Relaxed structures from a DFT study of interstitial Na in Zn2SnO4 (P4122)

They can include metastable forms and reference structures, such as a clean host or a free molecule. Learned potentials proposed many of the starting structures, and made any amorphous part.

A periodic cell (NaO64Sn16Zn32, charge +1), relaxed in r2SCAN:
113
Lattice="6.133 6.133 -8.6148 6.133 -6.133 -8.6148 -6.133 6.133 -8.6148" pbc="T T T"
Zn 4.754 6.183 -23.721
O 4.523 6.081 -21.656
O 4.536 3.209 -21.63
Zn 6.099 4.775 -21.567
O 7.652 3.254 -21.485
Zn 4.572 7.681 -20.496
O 2.902 4.545 -19.471
O 6.138 4.617 -19.467
O 6.135 1.643 -19.375
O 9.049 1.679 -19.355
Sn 7.519 3.121 -19.412
O 2.903 1.572 -19.313
O 2.945 7.667 -19.307
Zn 4.553 4.576 -18.305
O 7.636 0.262 -17.414
O 7.7 3.037 -17.351
O 1.541 0.058 -17.308
Sn 9.17 1.538 -17.289
O 1.564 2.934 -17.33
O 1.557 6.183 -17.299
O 1.564 9.047 -17.337
O 10.633 0.045 -17.229
O 4.532 0.071 -17.175
Sn 3.04 1.444 -17.235
Zn 6.089 1.434 -17.245
Sn 3.052 7.551 -17.235
O 4.533 2.942 -17.147
O 4.56 6.19 -17.146
Zn 1.566 4.571 -16.161
Zn 1.504 10.709 -16.186
O -0.051 1.577 -15.179
O 3.19 1.601 -15.171
O 9.352 1.577 -15.208
O -0.074 7.7 -15.15
O 3.173 7.674 -15.15
Zn 4.74 0.039 -15.096
O 6.052 1.601 -15.131
Sn -1.421 3.072 -15.112
Sn 4.681 3.095 -15.078
Zn -1.375 6.12 -15.093
Zn 4.751 6.154 -15.068
Sn -1.451 9.18 -15.071
O -0.136 10.721 -15.07
O 3.115 -1.555 -15.003
O 5.943 -1.573 -14.951
O -0.052 4.573 -15.036
O 3.197 4.577 -14.981
O 6.063 4.605 -15.023
Zn 7.694 1.519 -14.049
Zn 1.55 1.592 -14.022
Zn 1.519 7.706 -13.971
O 4.47 -2.903 -12.994
O 4.515 -0.018 -12.995
O -1.54 3.185 -13.038
O 4.563 3.234 -13.004
Zn 6.149 4.719 -12.953
O -1.569 6.071 -12.998
O 4.588 6.094 -12.986
O 7.692 -2.955 -12.866
Sn 3.008 -1.378 -12.938
Sn 9.182 -1.435 -12.909
Zn 6.054 -1.336 -12.886
O 7.672 -0.077 -12.878
O 1.507 -0.016 -12.89
O 7.756 3.159 -12.869
Sn -3.027 4.65 -12.929
Sn 3.077 4.725 -12.907
Zn 0.009 4.756 -12.943
O 1.584 3.233 -12.85
O 1.566 6.091 -12.845
Zn 4.568 1.586 -11.862
Zn -1.594 7.693 -11.868
O 2.884 -1.513 -10.875
O -3.156 4.514 -10.864
O 6.293 4.556 -10.893
Sn 7.541 -3.076 -10.776
O 6.169 -1.573 -10.844
Zn 1.337 0.017 -10.784
Zn 7.491 -0.012 -10.773
Sn 7.624 3.027 -10.807
Sn 1.421 3.064 -10.799
O 2.966 4.531 -10.826
O 0.066 4.571 -10.829
Zn 1.293 6.211 -10.795
O 6.186 -4.588 -10.743
O 0.033 1.585 -10.727
O 2.911 1.584 -10.707
O 6.189 1.577 -10.725
Zn 4.761 4.57 -9.816
Zn 4.539 -1.551 -9.734
Zn -1.534 4.578 -9.666
Zn 6.104 -4.771 -8.659
O 1.539 0.067 -8.677
Sn 3.07 1.391 -8.658
O 1.557 2.868 -8.691
O 4.568 -3.185 -8.569
O 4.579 0.057 -8.581
Zn -0.038 1.367 -8.646
Zn 6.135 1.388 -8.634
O -1.606 2.917 -8.506
O 4.495 2.974 -8.541
Na 2.73 4.746 -8.495
Zn 1.551 -1.531 -7.533
Zn 1.326 3.535 -6.816
O 3.161 1.571 -6.57
O 0.004 1.728 -6.503
O 3.217 -1.577 -6.392
Sn -1.582 3.079 -6.435
O 3.066 4.409 -6.351
Zn 1.59 1.434 -5.284
O 1.591 -0.133 -4.236
Zn -1.579 1.586 -3.241
Zn 1.44 -0.004 -2.164

A periodic cell (NaO64Sn16Zn32, charge +1), relaxed in HSE06:
113
Lattice="6.133 6.133 -8.6148 6.133 -6.133 -8.6148 -6.133 6.133 -8.6148" pbc="T T T"
Zn 4.752 6.12 -23.749
O 6.058 4.577 -23.63
O 4.551 3.21 -21.634
Zn 6.218 4.721 -21.601
O 7.761 3.168 -21.453
O 4.576 6.021 -21.29
O 2.936 4.585 -19.497
O 6.347 4.595 -19.528
Sn 7.602 3.041 -19.384
O 6.226 1.564 -19.346
O 9.077 1.56 -19.286
O 2.922 7.738 -19.287
O 2.925 1.581 -19.248
Zn 4.756 5.542 -19.192
O 4.583 6.288 -17.373
O 7.701 0.069 -17.278
O 7.736 2.928 -17.323
O 1.632 2.974 -17.283
Na 3.435 4.462 -17.344
O 1.572 9.067 -17.305
O 1.546 0.074 -17.247
O 10.69 0.076 -17.191
Zn -0.005 1.407 -17.206
Sn 3.081 1.374 -17.179
Zn 6.121 1.365 -17.226
Sn 9.19 1.435 -17.227
O 1.626 6.168 -17.243
Zn 0.012 7.486 -17.211
Sn 3.065 7.63 -17.222
O 4.558 -0.006 -17.147
O 4.609 2.733 -17.036
Zn 7.642 4.579 -16.172
Zn 1.372 4.599 -16.013
O 3.244 7.668 -15.174
Zn 4.785 -0.041 -15.063
O 3.194 1.523 -15.112
O 6.095 1.514 -15.06
O 9.344 1.543 -15.144
O -0.113 1.574 -15.08
Sn -1.5 3.064 -15.056
O -0.065 7.7 -15.124
Sn -1.428 9.193 -15.071
O 9.375 -1.542 -14.981
Sn 4.718 2.981 -15.022
O 3.19 4.516 -15.016
O 6.02 4.547 -15.031
O -0.172 4.58 -14.954
Zn 4.764 6.129 -15.032
Zn -1.452 6.16 -15.042
Zn 1.551 1.538 -13.988
Zn 7.698 1.544 -13.963
Zn 1.572 7.669 -13.999
O 4.584 -2.962 -13.013
O 4.592 -0.103 -12.954
O 4.54 3.187 -12.989
O -1.621 3.255 -13.008
O 4.543 6.042 -12.963
Sn 3.105 -1.473 -12.922
Sn 9.182 -1.462 -12.943
Zn 6.145 -1.41 -12.903
O 1.628 -0.09 -12.893
O 7.713 -0.088 -12.867
Sn 3.052 4.672 -12.937
Zn 6.112 4.736 -12.909
Zn -0.04 4.792 -12.879
O 1.567 6.042 -12.888
O -1.619 6.092 -12.95
O 7.728 -2.953 -12.81
O 1.574 3.193 -12.834
O 7.699 3.207 -12.815
Zn -1.568 1.729 -11.857
Zn 4.593 1.525 -11.842
Zn -1.559 7.716 -11.808
Zn 4.587 7.667 -11.83
O 2.981 -1.62 -10.863
O 2.918 4.541 -10.869
O -3.225 4.552 -10.851
O 6.229 -1.585 -10.792
Zn 1.538 0.004 -10.795
Zn 7.504 0.002 -10.781
Sn 1.441 3.059 -10.779
Sn 7.551 3.075 -10.757
O 0.065 4.543 -10.822
O 6.189 4.561 -10.806
Zn 1.394 6.122 -10.766
O 6.204 -4.557 -10.683
Sn 7.582 -3.084 -10.747
O 0.075 1.545 -10.744
O 2.944 1.583 -10.673
O 6.209 1.56 -10.691
Zn 4.593 -1.566 -9.675
Zn -1.56 4.568 -9.694
Zn 4.559 4.577 -9.694
O 1.591 0.079 -8.676
O 1.59 2.929 -8.715
Zn 0.04 1.413 -8.604
Sn 3.08 1.445 -8.607
O 4.552 -3.21 -8.495
O 4.568 0.068 -8.546
O -1.574 2.943 -8.512
O 4.547 2.937 -8.51
Zn -4.559 4.581 -7.518
Zn 1.558 4.584 -7.546
O -0.064 1.54 -6.524
O 3.197 1.6 -6.545
Sn -1.414 3.049 -6.455
O 3.15 -1.588 -6.356
O -2.913 4.505 -6.362
O -0.035 4.522 -6.39
Zn 1.548 1.547 -5.375
Sn 3.022 -1.406 -4.299
O 1.528 -0.06 -4.237
Zn 1.364 -0.001 -2.125

A periodic cell (NaO64Sn16Zn32, net moment 1 μB), relaxed in HSE06:
113
Lattice="6.133 6.133 -8.6148 6.133 -6.133 -8.6148 -6.133 6.133 -8.6148" pbc="T T T"
Zn 4.723 6.131 -23.717
O 4.516 3.189 -21.648
Zn 6.086 4.754 -21.572
O 4.52 6.065 -21.621
O 7.658 3.191 -21.496
Zn 4.565 7.673 -20.467
O 6.134 4.545 -19.476
O 2.897 4.565 -19.492
Sn 7.487 3.041 -19.434
O 6.169 1.535 -19.343
O 2.932 1.602 -19.271
O 9.046 1.625 -19.313
O 2.926 7.687 -19.277
Zn 4.554 4.575 -18.302
O 7.699 2.947 -17.362
O 1.585 0.099 -17.271
O 7.708 0.084 -17.294
Sn 9.189 1.474 -17.256
O 1.616 3.007 -17.299
O 1.585 9.041 -17.315
O 4.556 0.084 -17.17
O 10.679 0.098 -17.193
Zn 6.131 1.377 -17.232
Sn 3.077 1.474 -17.206
O 1.591 6.16 -17.205
O 4.564 6.187 -17.16
Sn 3.074 7.556 -17.215
O 4.566 2.947 -17.103
Zn 1.535 10.713 -16.181
Zn 1.85 4.596 -15.924
O -0.079 1.58 -15.16
O 9.331 1.601 -15.192
O 3.212 7.703 -15.159
Zn 4.753 -0.012 -15.087
O 6.095 1.535 -15.122
O 3.217 1.625 -15.15
Sn -1.447 3.058 -15.064
O -0.091 7.683 -15.146
Sn -1.457 9.19 -15.088
O -0.099 10.689 -15.062
Sn 4.776 3.039 -15.032
O -0.016 4.547 -15.037
O 6.129 4.545 -14.988
Zn -1.412 6.142 -15.04
Zn 4.824 6.131 -15.043
O 3.376 4.58 -14.878
Zn 7.712 1.547 -13.992
Zn 1.549 1.579 -14.012
Zn 1.549 7.664 -14.014
O 4.507 -2.914 -13.02
Sn 9.174 -1.451 -12.951
Sn 2.992 -1.437 -13.017
O 4.515 -0.089 -12.979
O -1.564 3.195 -13.014
O 4.605 3.191 -12.97
O -1.548 6.046 -12.965
Zn 6.093 -1.388 -12.927
O 1.514 -0.064 -12.932
O 7.678 -0.087 -12.884
Sn -3.045 4.682 -12.897
Zn 0.038 4.745 -12.922
Zn 6.178 4.754 -12.893
O 1.616 6.045 -12.871
O 4.617 6.069 -12.917
O 7.694 -2.938 -12.837
O 1.623 3.219 -12.829
O 7.747 3.189 -12.817
Sn 3.138 4.696 -12.832
Zn -1.582 7.68 -11.857
Zn 4.581 1.531 -11.836
O 2.755 -1.553 -10.971
Sn 7.578 -3.072 -10.788
O 6.146 -1.586 -10.813
Zn 1.307 -0.002 -10.807
Zn 7.543 0.009 -10.81
Sn 1.437 3.054 -10.771
Sn 7.588 3.057 -10.761
O -3.187 4.537 -10.842
O 2.938 4.542 -10.809
O 0.078 4.551 -10.817
O 6.23 4.556 -10.787
Zn 1.377 6.12 -10.762
O 6.21 -4.553 -10.69
O 0.055 1.571 -10.729
O 2.919 1.57 -10.691
O 6.222 1.55 -10.703
Zn 4.28 -1.536 -9.924
Zn -1.542 4.579 -9.673
Zn 4.596 4.579 -9.669
O 1.566 0.054 -8.689
O 1.577 2.913 -8.712
Zn 6.131 -4.775 -8.618
O 4.516 -3.125 -8.553
Na 6.132 -1.505 -8.618
O 4.54 0.027 -8.643
Zn -0.001 1.377 -8.617
Sn 3.057 1.422 -8.636
Zn 6.132 1.431 -8.617
O -1.579 2.913 -8.523
O 4.546 2.907 -8.534
Zn 1.54 4.579 -7.561
Zn 1.577 -1.559 -7.548
O 3.206 1.553 -6.573
O -0.058 1.57 -6.506
Sn -1.439 3.054 -6.465
O 3.235 -1.569 -6.357
O -2.94 4.542 -6.425
O 3.184 4.536 -6.392
O -0.08 4.551 -6.418
Zn 1.566 1.54 -5.384
O 1.61 -0.067 -4.229
Zn -1.551 1.579 -3.222
Zn 1.408 -0.002 -2.133

A periodic cell (NaO64Sn16Zn32, charge +1), relaxed in DD-RSH-CAM:
113
Lattice="6.133 6.133 -8.6148 6.133 -6.133 -8.6148 -6.133 6.133 -8.6148" pbc="T T T"
Zn 4.739 6.119 -23.762
O 6.039 4.57 -23.63
O 4.543 3.211 -21.644
Zn 6.22 4.714 -21.601
O 7.767 3.169 -21.444
O 4.567 5.997 -21.273
O 2.936 4.581 -19.502
O 6.368 4.595 -19.533
Sn 7.613 3.046 -19.39
O 6.243 1.575 -19.348
O 9.074 1.57 -19.27
O 2.921 7.749 -19.275
O 2.925 1.587 -19.234
Zn 4.763 5.532 -19.188
O 4.573 6.302 -17.375
O 7.709 0.089 -17.277
O 7.742 2.928 -17.341
O 1.64 2.973 -17.297
Na 3.434 4.469 -17.34
O 1.58 9.068 -17.32
O 1.553 0.091 -17.245
O 10.68 0.092 -17.195
Zn -0.009 1.414 -17.21
Sn 3.081 1.387 -17.177
Zn 6.119 1.38 -17.228
Sn 9.192 1.448 -17.223
O 1.633 6.188 -17.241
Zn 0.013 7.503 -17.211
Sn 3.063 7.636 -17.224
O 4.552 0.012 -17.15
O 4.598 2.738 -17.023
Zn 7.638 4.582 -16.169
Zn 1.374 4.604 -16.02
O 9.34 1.55 -15.157
O 3.247 7.676 -15.186
Zn 4.772 -0.042 -15.063
O 3.193 1.526 -15.12
O 6.073 1.522 -15.06
O -0.132 1.58 -15.083
Sn -1.512 3.059 -15.06
O -0.083 7.709 -15.122
Sn -1.439 9.194 -15.069
O 9.377 -1.548 -14.965
Sn 4.703 2.983 -15.022
O 3.189 4.511 -15
O 6.004 4.537 -15.026
O -0.188 4.568 -14.96
Zn 4.755 6.13 -15.021
Zn -1.458 6.16 -15.044
Zn 1.546 1.531 -13.989
Zn 7.689 1.537 -13.966
Zn 1.567 7.665 -14
O 4.575 -2.964 -13.026
O 4.585 -0.123 -12.952
O 4.53 3.188 -13.002
O -1.625 3.251 -13.023
O 4.535 6.022 -12.958
O -1.625 6.071 -12.951
Sn 3.106 -1.486 -12.921
Sn 9.182 -1.472 -12.938
Zn 6.147 -1.424 -12.906
O 1.64 -0.107 -12.896
O 7.719 -0.105 -12.867
Sn 3.05 4.66 -12.932
Zn 6.113 4.724 -12.906
Zn -0.041 4.777 -12.881
O 1.572 6.023 -12.892
O 7.737 -2.952 -12.797
O 1.58 3.193 -12.821
O 7.709 3.207 -12.804
Zn -1.563 1.722 -11.857
Zn 4.599 1.52 -11.842
Zn -1.556 7.707 -11.809
Zn 4.591 7.664 -11.827
O 2.982 -1.624 -10.875
O -3.223 4.544 -10.863
O 2.916 4.535 -10.88
O 6.245 -1.594 -10.793
Zn 1.55 0.008 -10.796
Zn 7.513 0.002 -10.78
Sn 1.453 3.058 -10.776
Sn 7.564 3.076 -10.76
O 0.083 4.534 -10.821
O 6.207 4.555 -10.805
Zn 1.403 6.122 -10.766
O 6.224 -4.55 -10.684
Sn 7.596 -3.08 -10.747
O 0.093 1.555 -10.744
O 2.945 1.59 -10.662
O 6.228 1.57 -10.694
Zn 4.599 -1.555 -9.676
Zn -1.553 4.572 -9.691
Zn 4.565 4.58 -9.697
O 1.6 0.095 -8.671
O 1.597 2.93 -8.725
Zn 0.04 1.42 -8.605
Sn 3.078 1.458 -8.609
O 4.544 -3.208 -8.487
O 4.561 0.091 -8.548
O -1.581 2.94 -8.499
O 4.538 2.938 -8.495
Zn -4.565 4.584 -7.518
Zn 1.552 4.593 -7.545
O 3.198 1.609 -6.558
O -0.082 1.547 -6.522
Sn -1.426 3.048 -6.456
O -0.054 4.515 -6.394
O 3.154 -1.594 -6.343
O -2.913 4.498 -6.35
Zn 1.545 1.543 -5.373
Sn 3.023 -1.421 -4.296
O 1.537 -0.078 -4.241
Zn 1.379 -0.001 -2.127

A periodic cell (NaO64Sn16Zn32, net moment 1 μB), relaxed in DD-RSH-CAM:
113
Lattice="6.133 6.133 -8.6148 6.133 -6.133 -8.6148 -6.133 6.133 -8.6148" pbc="T T T"
Zn 4.712 6.131 -23.715
O 4.51 3.19 -21.658
Zn 6.089 4.74 -21.571
O 4.518 6.046 -21.618
O 7.673 3.193 -21.479
Zn 4.574 7.668 -20.466
O 6.158 4.54 -19.474
O 2.898 4.557 -19.503
Sn 7.503 3.042 -19.428
O 6.19 1.544 -19.343
O 2.932 1.612 -19.26
O 9.05 1.633 -19.299
O 2.926 7.695 -19.267
Zn 4.564 4.582 -18.306
O 7.71 2.947 -17.369
O 1.59 0.115 -17.271
O 7.714 0.103 -17.293
Sn 9.191 1.481 -17.253
O 1.616 3.008 -17.311
O 1.592 9.041 -17.326
O 4.55 0.102 -17.172
O 10.674 0.113 -17.194
Zn 6.131 1.39 -17.232
Sn 3.075 1.482 -17.208
O 1.59 6.175 -17.209
O 4.556 6.204 -17.163
Sn 3.071 7.563 -17.216
O 4.555 2.948 -17.097
Zn 1.532 10.719 -16.177
Zn 1.837 4.604 -15.932
O -0.097 1.585 -15.158
O 3.213 1.632 -15.163
O 9.331 1.611 -15.202
O 3.207 7.711 -15.171
Zn 4.741 -0.012 -15.088
O 6.074 1.544 -15.121
Sn -1.455 3.059 -15.067
O -0.109 7.692 -15.144
Sn -1.467 9.192 -15.088
O -0.116 10.683 -15.062
Sn 4.76 3.04 -15.038
O -0.036 4.543 -15.043
O 6.105 4.539 -14.991
Zn -1.424 6.144 -15.036
Zn 4.804 6.129 -15.044
O 3.362 4.569 -14.875
Zn 7.702 1.541 -13.995
Zn 1.542 1.566 -14.011
Zn 1.542 7.664 -14.01
O 4.503 -2.918 -13.03
Sn 3 -1.446 -13.011
O 4.514 -0.105 -12.976
O -1.574 3.196 -13.027
O 4.591 3.193 -12.987
O -1.555 6.029 -12.964
Sn 9.176 -1.46 -12.949
Zn 6.095 -1.401 -12.928
O 1.524 -0.086 -12.931
O 7.686 -0.104 -12.885
Sn -3.047 4.673 -12.898
Zn 0.036 4.733 -12.921
Zn 6.175 4.74 -12.893
O 1.617 6.028 -12.874
O 4.606 6.047 -12.918
O 7.704 -2.938 -12.825
O 1.627 3.215 -12.819
O 7.753 3.19 -12.806
Sn 3.13 4.686 -12.837
Zn -1.572 7.674 -11.854
Zn 4.589 1.531 -11.84
O 2.769 -1.563 -10.974
O -3.186 4.529 -10.853
Sn 7.586 -3.07 -10.786
O 6.166 -1.589 -10.806
Zn 1.327 -0.003 -10.805
Zn 7.555 0.012 -10.813
Sn 1.448 3.054 -10.77
Sn 7.598 3.059 -10.762
O 0.097 4.545 -10.815
O 2.938 4.533 -10.825
O 6.247 4.55 -10.787
Zn 1.39 6.121 -10.762
O 6.228 -4.547 -10.692
O 0.076 1.574 -10.731
O 2.924 1.579 -10.679
O 6.24 1.56 -10.706
Zn 4.293 -1.529 -9.917
Zn -1.536 4.584 -9.674
Zn 4.599 4.585 -9.672
O 1.575 0.07 -8.686
O 1.587 2.912 -8.723
Zn 6.131 -4.767 -8.618
Na 6.133 -1.499 -8.618
O 4.541 0.042 -8.64
Zn -0.001 1.388 -8.618
Sn 3.059 1.43 -8.635
Zn 6.132 1.444 -8.617
O 4.516 -3.125 -8.54
O -1.589 2.911 -8.512
O 4.538 2.907 -8.523
Zn 1.535 4.584 -7.56
Zn 1.567 -1.553 -7.543
O 3.206 1.562 -6.584
O -0.079 1.574 -6.505
Sn -1.45 3.054 -6.465
O -2.94 4.533 -6.409
O -0.1 4.545 -6.42
O 3.183 4.528 -6.38
O 3.234 -1.577 -6.345
Zn 1.557 1.535 -5.385
O 1.613 -0.086 -4.232
Zn -1.544 1.566 -3.223
Zn 1.419 -0.002 -2.135
